Relaxed point defects in BiWAlO6 (P21/c)

Each is one defect in a periodic cell, named by the atoms that it adds and removes. Nearby atoms may have rearranged, and its site needn't be the most stable one. Unless it was free, the lattice is the bulk crystal's, which may come from another functional.

N in place of one O atom (Al16Bi16NO95W16, charge -1), loosely relaxed in r2SCAN:
144
Lattice="0.0994 0 11.5208 -10.106 0 5.5798 0 -14.8244 0" pbc="T T T"
O -0.038 -5.865 0.348
W -1.6 -4.783 0.929
Al -0.955 -9.819 1.032
Bi -1.156 -14.745 1.273
O -1.971 -11.086 1.873
O -0.541 -3.54 1.925
O -1.97 -5.895 2.25
O -0.54 -8.551 2.251
O -2.556 -1.637 2.487
O -5.087 -1.557 3.148
O -2.479 -13.179 3.184
O -0.009 -1.546 3.229
O -3.062 -8.922 3.423
O -4.494 -6.29 3.425
O -4.486 -11.278 3.736
W -6.659 -2.611 3.732
Al -6.007 -12.432 3.826
O -3.052 -3.739 3.794
W -1.564 -2.634 3.812
Al -0.955 -12.431 3.939
Bi -6.208 -7.48 4.058
Bi -1.123 -7.472 4.156
Bi -3.862 -0.09 4.426
O -7.012 -11.141 4.65
Al -4.061 -5.016 4.63
W -3.439 -10.034 4.742
O -5.602 -3.873 4.703
O -1.982 -11.165 4.777
O -0.508 -3.89 4.778
O -5.553 -13.699 5.024
O -0.526 -13.725 5.123
O -7.03 -1.502 5.053
O -1.92 -1.538 5.148
O -4.997 -8.968 5.337
O -7.611 -5.771 5.261
O -2.532 -5.786 5.348
O -7.515 -9.072 6.004
O -5.07 -5.866 6.016
N -8.084 -13.398 6.137
O -2.441 -9.05 6.077
O 0.004 -5.886 6.091
O -9.567 -1.125 6.218
O -3.002 -13.324 6.295
O -4.461 -1.14 6.288
O -9.518 -10.953 6.487
O -4.425 -10.951 6.62
W -6.632 -4.79 6.601
O -8.112 -3.675 6.577
Al -5.995 -9.844 6.743
W -1.55 -4.802 6.698
O -3.038 -3.695 6.662
Al -0.92 -9.796 6.826
Bi -6.215 -14.733 6.937
Bi -1.072 -14.792 7.038
Bi -8.936 -7.377 7.189
Bi -3.86 -7.363 7.291
W -8.457 -12.282 7.428
Al -9.121 -2.392 7.414
Al -4.034 -2.401 7.499
W -3.391 -12.211 7.605
O -6.926 -11.148 7.582
O -0.477 -3.57 7.639
O -5.574 -3.543 7.582
O -1.905 -11.092 7.67
O -5.565 -8.553 7.932
O -7.003 -5.903 7.919
O -0.491 -8.531 8.031
O -1.928 -5.912 8.016
O -10.055 -13.249 8.118
O -7.588 -1.64 8.147
O -4.95 -13.254 8.191
O -2.504 -1.644 8.228
O -7.5 -13.244 8.853
O -5.031 -1.563 8.901
O -2.431 -13.184 8.963
O 0.025 -1.592 8.977
O -8.108 -8.936 9.074
O -9.511 -6.299 9.086
O -3.011 -8.911 9.176
O -4.45 -6.29 9.177
Al -6.009 -12.395 9.534
O -9.587 -11.258 9.547
O -4.446 -11.262 9.519
O -8.073 -3.744 9.461
O -2.999 -3.734 9.54
W -6.595 -2.624 9.478
W -1.518 -2.598 9.585
Al -0.902 -12.412 9.673
Bi -6.169 -7.479 9.819
Bi -1.067 -7.462 9.918
Bi -8.895 -0.047 10.06
Bi -3.843 -0.034 10.159
Al -9.084 -5.026 10.291
O -6.984 -11.135 10.442
W -8.479 -10.045 10.401
Al -4.01 -5.012 10.369
O -1.898 -11.131 10.522
W -3.384 -10.028 10.492
O -5.545 -3.879 10.465
O -0.478 -3.869 10.575
O -5.559 -13.673 10.773
O -6.964 -1.514 10.8
O -0.491 -13.681 10.891
O -1.918 -1.495 10.9
O -10.007 -8.912 11.037
O -7.56 -5.782 11.033
O -4.938 -8.937 11.092
O -2.491 -5.766 11.122
O -7.478 -9.037 11.744
O -2.393 -9.045 11.834
O -5.013 -5.872 11.769
O -8.084 -13.287 11.959
O -2.996 -13.298 12.047
O -9.467 -1.131 11.979
O -4.423 -1.101 12.071
O -9.493 -10.924 12.335
O -8.047 -3.683 12.341
O -4.411 -10.934 12.387
W -6.567 -4.793 12.369
O -2.972 -3.661 12.436
Al -5.956 -9.803 12.465
Bi -6.146 -14.737 12.677
Bi -8.877 -7.371 12.948
Bi -3.801 -7.361 13.045
Al -9.053 -2.407 13.185
W -8.443 -12.184 13.291
O -6.955 -11.083 13.309
O -5.509 -3.542 13.334
Al -3.989 -2.383 13.267
W -3.36 -12.191 13.372
O -5.521 -8.538 13.682
O -6.937 -5.899 13.692
O -10.003 -13.263 13.872
O -4.928 -13.263 13.939
O -7.514 -1.648 13.899
O -7.444 -13.183 14.617
O -8.048 -8.92 14.87
O -9.473 -6.272 14.851
O -9.46 -11.284 15.181
O -8.042 -3.726 15.22
Bi -8.806 -14.784 15.911
Al -9.045 -5.008 16.059
W -8.402 -10.05 16.19
O -9.961 -8.934 16.763

N in place of one O atom (Al16Bi16NO95W16, charge +1), loosely relaxed in r2SCAN:
144
Lattice="0.0994 0 11.5208 -10.106 0 5.5798 0 -14.8244 0" pbc="T T T"
O -0.035 -5.888 0.318
W -1.573 -4.792 0.936
Al -0.997 -9.794 1.028
Bi -1.108 -14.768 1.293
O -2.004 -11.083 1.86
O -0.521 -3.55 1.928
O -0.556 -8.53 2.228
O -1.957 -5.9 2.256
O -2.533 -1.637 2.496
O -5.079 -1.543 3.137
O -2.474 -13.196 3.188
O 0.012 -1.558 3.257
O -3.067 -8.95 3.403
O -4.475 -6.281 3.43
W -6.636 -2.636 3.735
Al -6.038 -12.438 3.837
O -4.516 -11.292 3.751
O -3.046 -3.733 3.787
W -1.557 -2.628 3.833
Al -0.971 -12.443 3.942
Bi -1.165 -7.453 4.112
Bi -6.203 -7.446 4.064
Bi -3.865 -0.07 4.396
Al -4.046 -5.01 4.635
O -7.053 -11.151 4.665
W -3.449 -10.045 4.73
O -5.574 -3.869 4.709
O -1.993 -11.177 4.782
O -0.513 -3.882 4.827
O -5.614 -13.733 5.03
O -7.005 -1.524 5.06
O -1.935 -1.517 5.148
O -0.521 -13.698 5.161
O -5.01 -8.963 5.308
O -7.592 -5.773 5.274
O 0.016 -8.941 5.409
O -2.513 -5.768 5.374
O -7.544 -9.033 5.945
O -5.058 -5.869 6.016
O -2.489 -9.061 6.081
O 0.048 -5.856 6.152
O -9.527 -1.144 6.224
O -3.057 -13.328 6.314
O -4.436 -1.152 6.295
O -8.101 -13.338 6.446
O -9.609 -10.967 6.491
O -4.492 -10.962 6.64
W -6.615 -4.797 6.628
O -8.091 -3.687 6.594
Al -6.007 -9.793 6.679
W -1.533 -4.785 6.707
O -3.009 -3.676 6.682
Al -0.948 -9.795 6.814
Bi -6.149 -14.82 6.908
Bi -1.12 -14.763 7.062
Bi -8.916 -7.373 7.228
Bi -3.843 -7.35 7.291
Al -9.094 -2.409 7.437
O -7.082 -11.035 7.481
Al -4.021 -2.412 7.522
W -3.418 -12.194 7.617
W -8.581 -12.057 7.561
O -1.949 -11.084 7.64
O -5.551 -3.552 7.59
O -0.483 -3.526 7.703
O -5.569 -8.542 7.905
O -6.988 -5.907 7.948
O -0.497 -8.508 8
O -1.907 -5.889 8.032
O -10.023 -13.328 8.189
O -5.033 -13.241 8.206
O -7.561 -1.642 8.154
O -2.501 -1.641 8.26
O -5.027 -1.56 8.907
O -2.451 -13.176 8.971
O 0.05 -1.522 8.983
O -8.159 -8.858 9.072
O -9.538 -6.274 9.104
O -2.974 -8.896 9.167
O -4.449 -6.301 9.194
O -7.643 -12.658 9.317
O -9.672 -11.193 9.288
O -4.382 -11.258 9.532
O -8.08 -3.732 9.467
W -6.599 -2.624 9.504
O -2.989 -3.744 9.555
W -1.498 -2.651 9.571
Al -5.732 -12.445 9.696
Al -0.901 -12.421 9.696
Bi -6.166 -7.508 9.799
Bi -1.068 -7.436 9.917
N -7.293 -11.495 10.121
Bi -8.924 -0.058 10.119
Bi -3.764 -0.162 10.206
Al -9.077 -5.02 10.309
W -8.576 -10.025 10.377
Al -4.01 -5.023 10.389
O -1.873 -11.118 10.544
W -3.341 -9.981 10.505
O -5.535 -3.87 10.472
O -0.437 -3.889 10.548
O -5.484 -13.771 10.819
O -6.973 -1.517 10.825
O -0.438 -13.684 10.905
O -1.85 -1.55 10.908
O -7.538 -5.778 11.024
O -4.887 -8.939 11.102
O -2.478 -5.775 11.123
O -7.341 -9.323 11.557
O -2.385 -9.003 11.833
O -5.003 -5.846 11.794
O -8.073 -13.373 12.008
O -9.502 -1.122 11.963
O -2.973 -13.327 12.058
O -4.398 -1.172 12.078
O -9.51 -10.947 12.276
O -8.05 -3.674 12.337
O -4.415 -10.974 12.372
W -6.572 -4.788 12.37
O -2.953 -3.685 12.441
Al -5.871 -9.839 12.531
Bi -6.113 -14.814 12.729
Bi -8.889 -7.337 12.967
Bi -3.806 -7.317 13.045
Al -9.053 -2.39 13.175
W -8.443 -12.208 13.279
O -6.949 -11.114 13.3
Al -3.959 -2.427 13.298
W -3.356 -12.222 13.374
O -5.515 -3.549 13.371
O -5.534 -8.512 13.665
O -6.956 -5.9 13.685
O -10.018 -13.263 13.877
O -7.527 -1.641 13.918
O -4.922 -13.286 13.967
O -7.478 -13.183 14.637
O -8.015 -8.917 14.788
O -9.434 -6.289 14.818
O -9.474 -11.264 15.149
O -8.013 -3.74 15.224
Bi -8.855 -0.078 15.845
W -8.413 -10.011 16.108
Al -9.013 -5.026 16.056
O -9.97 -8.97 16.727

N in place of one O atom (Al16Bi16NO95W16, charge +3, atomic moments summing to 1.6 μB), loosely relaxed in r2SCAN:
144
Lattice="0.0994 0 11.5208 -10.106 0 5.5798 0 -14.8244 0" pbc="T T T"
O -0.031 -5.844 0.375
Al -1.015 -9.794 1.036
W -1.595 -4.787 0.958
Bi -1.074 -0.164 1.434
O -1.963 -11.126 1.879
O -0.537 -3.522 1.941
O -0.576 -8.523 2.238
O -1.972 -5.874 2.287
O -2.534 -1.605 2.429
O -5.083 -1.518 3.074
O -0.053 -1.438 3.127
O -2.498 -13.242 3.19
O -3.052 -8.947 3.406
O -4.474 -6.271 3.432
W -6.563 -2.748 3.641
Al -6.044 -12.416 3.802
O -4.534 -11.277 3.816
O -3.049 -3.709 3.771
W -1.568 -2.645 3.821
Al -1.023 -12.463 3.96
Bi -6.19 -7.463 4.08
Bi -1.145 -7.484 4.153
Bi -3.927 -0.045 4.381
Al -4.022 -5.025 4.646
O -7.121 -11.196 4.658
W -3.449 -10.048 4.723
O -5.537 -3.869 4.691
O -0.47 -3.815 4.75
O -1.961 -11.162 4.8
O -6.967 -1.542 4.943
O -5.665 -13.7 5.018
O -1.96 -1.508 5.112
O -0.527 -13.688 5.17
O -7.585 -5.806 5.278
O -2.499 -5.772 5.343
O -9.583 -13.289 5.432
O -4.978 -8.955 5.354
O -7.512 -9.035 5.946
O -5.058 -5.867 6.023
N -8.584 -13.119 6.149
O -2.473 -9.07 6.09
O 0.004 -5.815 6.11
O -9.473 -1.22 6.138
O -3.08 -13.319 6.264
O -4.524 -1.12 6.323
O -8.105 -3.736 6.532
O -9.526 -10.855 6.593
W -6.613 -4.844 6.646
O -3.058 -3.698 6.647
O -4.457 -10.942 6.684
Al -5.999 -9.776 6.722
W -1.571 -4.811 6.728
Al -0.947 -9.806 6.8
Bi -6.262 -14.818 6.876
Bi -1.123 -14.788 7.028
Bi -8.952 -7.351 7.222
Bi -3.844 -7.395 7.289
Al -9.062 -2.46 7.395
Al -4.059 -2.416 7.497
W -3.501 -12.269 7.602
O -7.046 -11.023 7.59
O -5.577 -3.568 7.587
O -1.839 -11.128 7.727
O -0.507 -3.557 7.662
W -8.622 -11.924 7.866
O -5.589 -8.528 7.938
O -0.518 -8.53 8.02
O -7.008 -5.931 7.97
O -1.951 -5.911 8.043
O -7.565 -1.657 8.127
O -10.052 -13.289 8.209
O -4.987 -13.311 8.167
O -2.524 -1.673 8.226
O -7.485 -13.178 8.766
O -2.43 -13.168 8.922
O -5.048 -1.58 8.909
O 0.006 -1.572 8.894
O -9.54 -6.286 9.093
Al -1.025 -11.966 9.151
O -8.107 -8.915 9.207
O -3.056 -8.936 9.163
O -4.429 -6.303 9.209
O -9.548 -11.253 9.377
O -8.088 -3.734 9.422
O -4.472 -11.313 9.514
W -6.6 -2.625 9.506
Al -5.975 -12.446 9.602
O -3.013 -3.741 9.585
W -1.541 -2.648 9.572
Bi -6.135 -7.478 9.823
Bi -1.12 -7.473 9.928
Bi -8.914 -0.019 10.074
Bi -3.807 -0.092 10.153
Al -9.085 -5.013 10.276
O -7.066 -11.212 10.425
Al -4.011 -5.029 10.412
O -1.898 -11.125 10.498
W -3.417 -10.043 10.485
O -5.562 -3.881 10.494
O -0.437 -3.851 10.534
W -8.413 -9.965 10.598
O -5.544 -13.726 10.775
O -6.996 -1.513 10.813
O -1.85 -1.472 10.864
O -10.042 -8.959 11.02
O -7.566 -5.784 11.022
O -4.964 -9.013 11.107
O -2.468 -5.768 11.144
O -2.438 -9.063 11.828
O -7.414 -9.046 11.83
O -5.005 -5.852 11.808
O -9.533 -1.141 11.91
O -2.867 -13.373 11.998
O -8.079 -13.342 11.978
O -4.411 -1.139 12.012
O -9.444 -10.947 12.251
W -6.589 -4.824 12.332
O -8.051 -3.68 12.313
O -4.388 -11.015 12.389
O -2.979 -3.672 12.436
Al -5.868 -9.842 12.567
Bi -6.12 -14.773 12.669
Bi -8.929 -7.305 13.02
Bi -3.774 -7.351 13.084
Al -9.093 -2.421 13.086
Al -3.98 -2.383 13.233
W -3.304 -12.28 13.301
W -8.423 -12.229 13.308
O -6.923 -11.126 13.347
O -5.565 -3.513 13.4
O -5.458 -8.558 13.728
O -6.954 -5.912 13.67
O -4.897 -13.269 13.939
O -10.032 -13.236 13.883
O -7.612 -1.622 13.918
O -7.458 -13.257 14.603
O -8.005 -8.873 14.842
O -9.495 -6.279 14.881
O -9.481 -11.162 15.02
O -7.97 -3.783 15.199
Bi -8.653 -0.402 15.615
W -8.418 -9.987 16.147
Al -9.018 -5.016 16.098
O -9.997 -8.964 16.734

N in place of one O atom (Al16Bi16NO95W16, atomic moments summing to 0.8 μB), loosely relaxed in r2SCAN:
144
Lattice="0.0994 0 11.5208 -10.106 0 5.5798 0 -14.8244 0" pbc="T T T"
O -0.035 -5.863 0.347
W -1.595 -4.783 0.934
Al -0.96 -9.833 1.042
Bi -1.136 -14.764 1.279
O -1.971 -11.105 1.886
O -0.537 -3.539 1.919
O -0.534 -8.556 2.247
O -1.971 -5.899 2.25
O -2.556 -1.624 2.482
O -5.083 -1.546 3.138
O -2.491 -13.191 3.204
O 0.001 -1.543 3.22
O -3.066 -8.919 3.415
O -4.491 -6.285 3.417
O -4.496 -11.278 3.731
W -6.646 -2.615 3.726
Al -6.018 -12.427 3.816
O -3.043 -3.735 3.781
W -1.562 -2.628 3.809
Al -0.961 -12.424 3.944
Bi -6.203 -7.47 4.051
Bi -1.122 -7.461 4.152
Bi -3.828 -0.056 4.367
Al -4.05 -5.013 4.625
O -7.022 -11.162 4.674
W -3.448 -10.029 4.733
O -5.588 -3.866 4.699
O -1.988 -11.157 4.774
O -0.496 -3.867 4.771
O -5.542 -13.709 5.013
O -7.014 -1.491 5.049
O -0.541 -13.714 5.135
O -1.935 -1.527 5.14
O -5.007 -8.969 5.331
O -7.605 -5.766 5.263
O -2.521 -5.78 5.342
O -7.532 -9.082 6.008
O -5.062 -5.862 6.012
O -2.454 -9.048 6.072
O 0.013 -5.865 6.08
N -8.027 -13.485 6.213
O -9.563 -1.15 6.206
O -3.043 -13.329 6.308
O -4.48 -1.135 6.304
O -9.516 -11.011 6.529
O -4.455 -10.962 6.624
W -6.623 -4.793 6.604
O -8.093 -3.666 6.578
Al -6.004 -9.84 6.74
W -1.541 -4.801 6.697
O -3.03 -3.69 6.651
Al -0.929 -9.795 6.816
Bi -6.199 -14.749 6.869
Bi -1.094 -14.782 7.048
Bi -8.933 -7.368 7.195
Bi -3.86 -7.36 7.286
Al -9.095 -2.392 7.422
W -8.449 -12.281 7.483
Al -4.022 -2.422 7.525
W -3.408 -12.203 7.616
O -6.942 -11.145 7.594
O -1.936 -11.093 7.638
O -0.475 -3.564 7.644
O -5.564 -3.543 7.587
O -5.569 -8.547 7.927
O -6.997 -5.902 7.924
O -0.499 -8.535 8.03
O -1.919 -5.911 8.015
O -10.055 -13.252 8.141
O -7.535 -1.567 8.101
O -5.013 -13.297 8.183
O -2.497 -1.644 8.224
O -7.549 -13.178 8.93
O -5.017 -1.563 8.906
O -2.44 -13.189 8.962
O 0.025 -1.582 8.979
O -8.105 -8.926 9.081
O -9.513 -6.282 9.077
O -3.011 -8.923 9.176
O -4.445 -6.291 9.18
O -8.085 -3.682 9.396
O -9.581 -11.251 9.545
O -4.435 -11.294 9.486
O -3.01 -3.727 9.525
W -6.566 -2.608 9.481
Al -6.007 -12.395 9.564
W -1.517 -2.603 9.587
Al -0.9 -12.426 9.692
Bi -6.165 -7.474 9.816
Bi -1.065 -7.467 9.92
Bi -8.912 -0.039 10.082
Bi -3.842 -0.032 10.175
Al -9.077 -4.994 10.266
W -8.475 -10.034 10.408
Al -3.999 -5.012 10.37
O -6.971 -11.114 10.457
O -1.907 -11.148 10.521
W -3.389 -10.034 10.491
O -5.542 -3.86 10.452
O -0.475 -3.871 10.561
O -5.556 -13.67 10.79
O -6.961 -1.503 10.794
O -0.458 -13.677 10.91
O -1.915 -1.497 10.899
O -10.011 -8.911 11.038
O -7.547 -5.739 10.994
O -4.946 -8.968 11.08
O -2.48 -5.767 11.115
O -2.402 -9.069 11.838
O -7.488 -9.033 11.762
O -5.014 -5.852 11.769
O -8.09 -13.29 11.966
O -9.482 -1.122 11.986
O -2.989 -13.312 12.054
O -4.429 -1.11 12.067
O -9.502 -10.928 12.343
O -8.049 -3.67 12.326
O -4.421 -10.958 12.392
W -6.573 -4.787 12.366
O -2.974 -3.665 12.429
Al -5.965 -9.809 12.47
Bi -6.15 -14.748 12.684
Bi -8.893 -7.371 12.936
Bi -3.8 -7.352 13.044
Al -9.056 -2.403 13.181
W -8.451 -12.186 13.295
O -6.954 -11.091 13.328
O -5.518 -3.538 13.344
Al -3.985 -2.386 13.262
W -3.365 -12.197 13.369
O -5.516 -8.535 13.675
O -6.955 -5.901 13.677
O -10.007 -13.265 13.882
O -7.519 -1.643 13.903
O -4.917 -13.289 13.957
O -7.45 -13.192 14.623
O -8.032 -8.927 14.859
O -9.469 -6.287 14.857
O -9.465 -11.288 15.191
O -8.031 -3.724 15.221
Bi -8.823 -0.011 15.882
Al -9.04 -5.011 16.055
W -8.399 -10.046 16.174
O -9.968 -8.983 16.765

N in place of one O atom (Al16Bi16NO95W16, charge +2, atomic moments summing to 0.8 μB), loosely relaxed in r2SCAN:
144
Lattice="0.0994 0 11.5208 -10.106 0 5.5798 0 -14.8244 0" pbc="T T T"
O -0.03 -5.85 0.368
Al -1.001 -9.782 1.029
W -1.595 -4.787 0.955
Bi -1.069 -0.126 1.441
O -1.97 -11.104 1.864
O -0.534 -3.539 1.952
O -0.58 -8.504 2.232
O -1.972 -5.881 2.282
O -2.54 -1.615 2.456
O -5.083 -1.524 3.101
O -2.491 -13.213 3.19
O -0.048 -1.461 3.154
O -3.053 -8.944 3.406
O -4.475 -6.284 3.43
W -6.595 -2.703 3.671
Al -6.036 -12.416 3.796
O -4.525 -11.275 3.807
O -3.052 -3.717 3.782
W -1.572 -2.644 3.829
Al -0.993 -12.454 3.963
Bi -6.196 -7.466 4.076
Bi -1.145 -7.475 4.147
Bi -3.91 -0.06 4.405
O -7.11 -11.185 4.637
Al -4.039 -5.027 4.639
W -3.441 -10.048 4.724
O -5.555 -3.881 4.693
O -1.954 -11.159 4.806
O -0.479 -3.828 4.769
O -5.641 -13.692 5.01
O -6.972 -1.544 4.996
O -1.955 -1.515 5.131
O -0.528 -13.686 5.187
O -4.981 -8.965 5.348
O -7.59 -5.804 5.27
O -2.508 -5.759 5.354
O -9.755 -13.369 5.494
O -7.504 -9.03 5.949
O -5.059 -5.881 6.018
O -2.47 -9.065 6.09
O 0.011 -5.821 6.122
N -8.636 -13.196 6.155
O -9.49 -1.23 6.165
O -3.062 -13.325 6.275
O -4.523 -1.101 6.326
O -8.107 -3.734 6.545
O -9.525 -10.831 6.563
W -6.611 -4.83 6.63
O -4.426 -10.942 6.674
Al -5.994 -9.792 6.719
W -1.563 -4.797 6.725
O -3.042 -3.678 6.666
Al -0.942 -9.816 6.784
Bi -6.284 -14.792 6.858
Bi -1.103 -14.79 7.043
Bi -8.949 -7.346 7.211
Bi -3.844 -7.388 7.289
Al -9.07 -2.465 7.42
O -7.009 -11.095 7.497
Al -4.06 -2.395 7.497
W -3.487 -12.267 7.607
O -5.572 -3.56 7.574
W -8.602 -12.014 7.746
O -1.83 -11.13 7.733
O -0.504 -3.54 7.687
O -5.58 -8.54 7.934
O -0.511 -8.536 8.002
O -6.997 -5.924 7.956
O -1.949 -5.897 8.04
O -7.565 -1.651 8.131
O -10.05 -13.356 8.235
O -4.973 -13.309 8.169
O -2.523 -1.661 8.24
O -7.47 -13.202 8.769
O -2.419 -13.168 8.936
O -5.04 -1.587 8.923
O 0.024 -1.544 8.939
O -8.108 -8.941 9.136
O -9.528 -6.29 9.1
Al -1.011 -11.977 9.177
O -3.052 -8.939 9.157
O -4.436 -6.306 9.208
O -9.556 -11.287 9.326
O -8.094 -3.728 9.426
O -4.465 -11.313 9.516
W -6.598 -2.619 9.508
Al -5.972 -12.458 9.591
O -3.006 -3.741 9.595
W -1.533 -2.646 9.573
Bi -6.151 -7.474 9.813
Bi -1.114 -7.469 9.914
Bi -8.92 -0.013 10.074
Bi -3.815 -0.1 10.17
Al -9.083 -5.01 10.285
O -7.066 -11.221 10.383
Al -4.014 -5.03 10.41
O -1.897 -11.115 10.498
W -8.449 -10.01 10.501
W -3.417 -10.037 10.486
O -5.563 -3.883 10.488
O -0.445 -3.858 10.55
O -5.536 -13.723 10.783
O -6.991 -1.512 10.818
O -1.852 -1.473 10.866
O -10.048 -8.978 10.983
O -7.563 -5.773 11.029
O -4.966 -8.99 11.091
O -2.474 -5.772 11.144
O -7.443 -9.078 11.761
O -2.434 -9.051 11.819
O -5.008 -5.853 11.807
O -9.514 -1.135 11.941
O -2.866 -13.355 12.002
O -8.071 -13.337 11.974
O -4.407 -1.136 12.035
O -9.458 -10.962 12.241
O -8.049 -3.673 12.333
O -4.394 -10.996 12.377
W -6.584 -4.809 12.353
O -2.971 -3.668 12.443
Al -5.892 -9.827 12.528
Bi -6.12 -14.772 12.677
Bi -8.913 -7.323 13.007
Bi -3.785 -7.348 13.072
Al -9.078 -2.406 13.131
W -3.306 -12.258 13.307
W -8.419 -12.215 13.295
O -6.931 -11.11 13.32
Al -3.979 -2.388 13.255
O -5.548 -3.519 13.393
O -5.486 -8.547 13.701
O -6.955 -5.905 13.683
O -4.9 -13.258 13.928
O -10.02 -13.239 13.894
O -7.579 -1.625 13.93
O -7.454 -13.235 14.599
O -8.017 -8.872 14.852
O -9.491 -6.28 14.867
O -9.475 -11.165 15.03
O -7.99 -3.77 15.21
Bi -8.689 -0.3 15.726
Al -9.023 -5.017 16.089
W -8.417 -9.992 16.16
O -9.996 -8.932 16.728
